Relaxed point defects in SbY3O6 (I213)

Each is one defect in a periodic cell, named by the atoms that it adds and removes. Nearby atoms may have rearranged, and its site needn't be the most stable one. Unless it was free, the lattice is the bulk crystal's, which may come from another functional.

Ca in place of one Y atom (CaO48Sb8Y23, charge +1), loosely relaxed in r2SCAN:
80
Lattice="0 0 -10.6662 0 10.6662 0 10.6662 0 0" pbc="T T T"
Y 8.009 5.642 -10.652
Y 2.611 10.352 -10.645
Y 0.02 7.945 -10.355
Y 5.304 2.668 -10.275
O 9.566 1.355 -9.6
O 6.688 4.215 -9.583
O 1.734 6.635 -9.449
O 8.873 9.236 -9.359
O 3.477 1.407 -9.35
O 1.337 3.517 -9.314
O 9.597 6.327 -9.295
O 4.003 8.887 -9.27
O 1.068 9.589 -9.323
O 6.633 7.123 -9.201
O 6.747 1.341 -8.898
O 3.915 4.042 -8.798
Y 10.33 0.008 -8.065
Sb 8.023 2.73 -8.081
Sb 2.668 2.675 -8.001
Y 0.394 5.34 -7.99
Y 5.656 5.365 -7.974
Ca 5.039 10.663 -7.976
Sb 8.054 7.962 -7.924
Sb 2.696 8.1 -7.918
O 1.342 1.349 -7.155
O 3.924 6.632 -7.112
O 6.805 9.355 -7.066
O 6.642 3.545 -6.758
O 3.982 1.922 -6.712
O 1.857 3.932 -6.659
O 9.63 4.317 -6.669
O 8.968 1.448 -6.624
O 6.7 6.427 -6.368
O 1.049 6.648 -6.383
O 9.675 9.372 -6.416
O 3.828 9.468 -6.446
Y 10.641 2.708 -5.686
Y 5.344 8.024 -5.652
Y 2.687 0.364 -5.396
Y 8.022 5.026 -5.32
Y 2.69 5.658 -5.305
Y 8.012 10.369 -5.334
Y 5.36 2.682 -5.027
Y 0.005 8.001 -5.013
O 1.342 9.643 -4.354
O 9.321 6.423 -4.241
O 4.285 6.712 -4.217
O 6.388 9.331 -4.238
O 4.236 1.038 -4.026
O 7.134 1.446 -4.031
O 1.305 1.813 -3.994
O 3.55 3.916 -4.032
O 6.444 4.272 -3.959
O 9.399 3.533 -3.895
O 1.453 6.633 -3.507
O 9.227 9.361 -3.542
Y 5.64 0 -2.659
Sb 2.713 2.609 -2.658
Sb 7.947 7.944 -2.708
Sb 2.732 8.041 -2.688
Y 0.297 10.642 -2.703
Sb 7.971 2.715 -2.627
Y 5.034 5.341 -2.647
Y 10.38 5.346 -2.641
O 9.233 1.281 -1.786
O 1.452 4.031 -1.714
O 9.369 7.111 -1.423
O 1.29 8.889 -1.434
O 6.425 6.396 -1.325
O 3.553 6.762 -1.28
O 7.112 9.232 -1.292
O 4.24 9.659 -1.293
O 1.367 1.082 -1.133
O 4.309 3.973 -1.052
O 6.311 1.346 -1.037
O 9.38 4.239 -1
Y 0.015 2.595 -0.329
Y 5.341 8.014 -0.276
Y 7.961 0.295 -0.004
Y 2.698 4.998 -0.017

Ca in place of one Y atom (CaO48Sb8Y23, atomic moments summing to 0.9 μB), loosely relaxed in r2SCAN:
80
Lattice="0 0 -10.6662 0 10.6662 0 10.6662 0 0" pbc="T T T"
Y 7.983 0.296 -10.657
Y 2.671 5.021 -10.664
Y 8.009 5.66 -10.65
Y 2.653 10.348 -10.647
Y 0.035 7.969 -10.355
Y 5.317 2.667 -10.299
O 9.599 1.353 -9.597
O 6.692 4.238 -9.59
O 3.712 1.285 -9.476
O 1.19 3.768 -9.463
O 1.734 6.696 -9.444
O 8.866 9.232 -9.351
O 9.585 6.368 -9.297
O 4.009 8.847 -9.27
O 1.068 9.624 -9.324
O 6.629 7.124 -9.2
O 6.785 1.34 -8.915
O 3.909 4.061 -8.841
Sb 8.039 2.729 -8.069
Ca 5.059 0.007 -7.986
Y 10.327 0.005 -8.022
Sb 2.674 2.646 -8.013
Y 0.38 5.345 -8.004
Y 5.646 5.349 -7.98
Sb 8.057 7.959 -7.927
Sb 2.69 8.107 -7.914
O 3.914 6.631 -7.117
O 6.808 9.347 -7.063
O 1.212 1.189 -6.897
O 6.64 3.541 -6.767
O 4.001 1.886 -6.709
O 9.615 4.304 -6.675
O 8.919 1.448 -6.623
O 1.817 3.917 -6.632
O 6.686 6.411 -6.364
O 1.052 6.661 -6.379
O 9.646 9.344 -6.402
O 3.843 9.465 -6.442
Y 0.001 2.689 -5.665
Y 5.343 8.016 -5.657
Y 2.681 0.344 -5.371
Y 8.02 5.014 -5.326
Y 2.684 5.642 -5.322
Y 8.003 10.372 -5.338
Y 5.346 2.679 -5.031
Y 0.007 7.999 -5.002
O 1.345 9.616 -4.309
O 9.318 6.421 -4.249
O 4.283 6.702 -4.23
O 6.388 9.324 -4.236
O 4.252 1.042 -4.007
O 7.136 1.448 -4.033
O 3.553 3.905 -4.032
O 6.438 4.273 -3.964
O 1.301 1.794 -3.941
O 9.396 3.54 -3.891
O 1.455 6.629 -3.515
O 9.224 9.371 -3.535
Y 5.655 0.003 -2.659
Y 5.023 5.339 -2.655
Y 10.38 5.342 -2.651
Sb 2.73 8.043 -2.697
Sb 7.956 7.953 -2.702
Y 0.298 10.658 -2.68
Sb 2.717 2.618 -2.633
Sb 7.965 2.715 -2.625
O 9.227 1.286 -1.789
O 1.448 4.038 -1.762
O 9.378 7.124 -1.427
O 1.298 8.885 -1.439
O 6.424 6.394 -1.333
O 3.557 6.772 -1.288
O 7.125 9.23 -1.285
O 4.259 9.638 -1.315
O 1.366 1.087 -1.097
O 6.359 1.356 -1.064
O 4.288 3.974 -1.074
O 9.351 4.258 -1.025
Y 0.008 2.64 -0.335
Y 5.341 8.008 -0.277

Ca in place of one Y atom (CaO48Sb8Y23, charge -1), loosely relaxed in r2SCAN:
80
Lattice="0 0 -10.6662 0 10.6662 0 10.6662 0 0" pbc="T T T"
Y 7.995 0.3 -10.654
Y 2.666 5.038 -10.659
Y 8.004 5.661 -10.664
Y 2.685 10.35 -10.646
Y 0.014 7.991 -10.362
Y 5.329 2.655 -10.331
O 3.915 1.156 -9.611
O 9.622 1.348 -9.597
O 1.044 3.994 -9.613
O 6.688 4.256 -9.608
O 1.774 6.761 -9.387
O 8.873 9.223 -9.365
O 9.591 6.377 -9.328
O 3.995 8.792 -9.289
O 1.079 9.616 -9.319
O 6.63 7.125 -9.219
O 6.819 1.335 -8.927
O 3.893 4.055 -8.877
Sb 8.051 2.719 -8.071
Y 10.34 -0.001 -8.002
Sb 2.648 2.599 -8.043
Y 0.338 5.331 -8.001
Y 5.628 5.333 -8.002
Sb 2.645 8.064 -7.961
Ca 5.071 10.664 -8.002
Sb 8.052 7.943 -7.932
O 3.893 6.609 -7.126
O 6.818 9.327 -7.076
O 6.631 3.54 -6.785
O 1.08 1.045 -6.685
O 3.995 1.872 -6.714
O 9.591 4.286 -6.675
O 8.872 1.439 -6.641
O 1.772 3.904 -6.614
O 6.69 6.408 -6.397
O 1.044 6.671 -6.392
O 9.622 9.315 -6.409
O 3.921 9.512 -6.387
Y 5.328 8.008 -5.672
Y 0.016 2.671 -5.641
Y 2.685 0.313 -5.356
Y 8.004 5.003 -5.339
Y 2.665 5.626 -5.343
Y 7.996 10.363 -5.349
Y 5.33 2.666 -5.046
Y 0.006 7.998 -5.003
O 9.307 6.418 -4.268
O 1.356 9.582 -4.268
O 4.275 6.686 -4.249
O 6.396 9.305 -4.238
O 7.131 1.436 -4.052
O 4.255 1.054 -3.982
O 3.544 3.894 -4.039
O 6.416 4.275 -3.986
O 1.29 1.794 -3.894
O 9.379 3.537 -3.897
O 1.439 6.622 -3.534
O 9.224 9.378 -3.538
Y 0.304 -0.001 -2.67
Y 5.663 -0.001 -2.669
Y 5.003 5.332 -2.669
Y 10.367 5.332 -2.668
Sb 2.714 8.047 -2.714
Sb 7.952 7.956 -2.714
Sb 2.713 2.619 -2.623
Sb 7.953 2.708 -2.624
O 9.223 1.287 -1.798
O 1.439 4.042 -1.804
O 6.417 6.391 -1.354
O 9.38 7.126 -1.442
O 1.291 8.869 -1.442
O 4.255 9.611 -1.355
O 3.544 6.77 -1.299
O 7.131 9.227 -1.286
O 1.355 1.08 -1.068
O 6.393 1.356 -1.098
O 4.275 3.978 -1.088
O 9.305 4.245 -1.069
Y 0.006 2.667 -0.335
Y 5.33 7.998 -0.291
